Relaxed structures: P63/mmc La(0001) on I41/a CaWO4(112)

4 cells of La(0001) on 1 of CaWO4(112), with [1-100] along [11-1]; the film is strained by +3.6% and −1.6% in the plane and −1.2% along its normal. The learned potential PET-MAD placed the film on the substrate, for up to three pairs of terminations. DFT then relaxed up to 6 Å on each side of the interface, with the rest of the substrate held and the rest of the film rigid, and the same atoms of each slab alone.

The interface (Ca12La16O48W12), relaxed in r2SCAN+rVV10:
88
Lattice="6.732 0 0 0 7.3846 0 0 0 43.2" pbc="T T F"
O 0.196 5.688 7.225
O 3.907 5.942 8.148
O 1.712 0.399 8.357
O 4.315 1.527 8.534
W 3.347 0.044 8.93
W 0.002 5.483 8.912
Ca 6.627 1.698 9.098
Ca 3.489 3.776 9.057
O 5.79 3.942 9.104
O 1.61 5.08 9.622
O 6.029 6.965 9.717
O 2.004 2.258 10.291
O 3.331 7.13 10.717
O 5.972 2.203 11.271
O 3.791 4.058 11.36
O 6.373 5.136 11.795
W 2.013 1.849 12.034
Ca 2.003 5.554 12.017
Ca 5.35 7.351 12.034
W 5.383 3.684 12.08
O 1.012 0.387 12.279
O 3.624 1.552 12.751
O 1.362 3.298 12.854
O 4.035 5.851 13.392
O 5.352 3.38 13.834
O 1.303 5.915 14.359
O 5.765 0.312 14.464
O 1.646 1.469 14.881
W 0.657 0 15.156
Ca 4.023 1.846 15.156
Ca 0.657 3.692 15.156
W 4.023 5.538 15.156
O 3.034 4.069 15.432
O 5.646 5.226 15.849
O 3.376 7.008 15.954
O 6.06 2.158 16.479
O 0.645 7.072 16.921
O 3.328 2.223 17.446
O 1.058 4.004 17.552
O 3.671 5.162 17.968
Ca 2.682 0 18.244
W 6.048 1.846 18.244
W 2.682 3.692 18.244
Ca 6.048 5.538 18.244
O 5.059 0.377 18.519
O 0.939 1.534 18.936
O 5.401 3.315 19.041
O 1.353 5.851 19.566
O 2.67 3.38 20.009
O 3.098 0.393 20.59
O 5.353 5.871 20.566
O 5.738 1.439 20.988
W 4.712 0.014 21.249
W 1.35 5.443 21.294
Ca 1.4 1.822 21.413
Ca 4.758 3.664 21.495
O 0.421 3.958 21.606
O 2.97 5.239 22.003
O 0.696 6.875 22.159
O 3.297 2.374 22.911
O 4.528 7.285 23.037
O 5.304 4.756 23.671
O 5.864 1.992 23.752
Ca 3.275 5.642 24.301
Ca 6.708 7.035 24.302
W 3.927 1.564 24.435
W 6.35 3.608 24.639
O 2.311 0.376 24.716
O 1.07 4.881 24.862
O 4.878 0.339 25.665
O 3.109 2.57 25.895
O 0.347 2.603 26.142
La 1.76 0.931 27.049
La 1.645 4.413 27.233
La 5.005 2.752 27.351
La 5.182 6.426 27.63
La 2.487 6.472 30.349
La 5.958 0.924 30.407
La 2.485 2.758 30.372
La 5.949 4.599 30.403
La 4.177 0.3 33.42
La 0.811 2.146 33.42
La 4.177 3.992 33.42
La 0.811 5.838 33.42
La 6.387 0.29 36.169
La 3.021 2.137 36.169
La 6.387 3.983 36.169
La 3.021 5.829 36.169

The strained slab of P63/mmc La(0001) alone (La16), relaxed in r2SCAN+rVV10:
16
Lattice="6.732 0 0 0 7.3846 0 0 0 21.6" pbc="T T F"
La 4.684 1.495 6.267
La 1.156 3.345 6.335
La 4.687 5.186 6.264
La 1.165 7.03 6.328
La 3.511 3.342 9.044
La 3.513 7.034 9.032
La 0.148 1.497 9.151
La 0.146 5.188 9.155
La 4.704 1.485 12.296
La 1.338 3.331 12.296
La 4.704 5.177 12.296
La 1.338 7.023 12.296
La 0.182 1.475 15.045
La 3.548 3.322 15.045
La 0.182 5.168 15.045
La 3.548 7.014 15.045
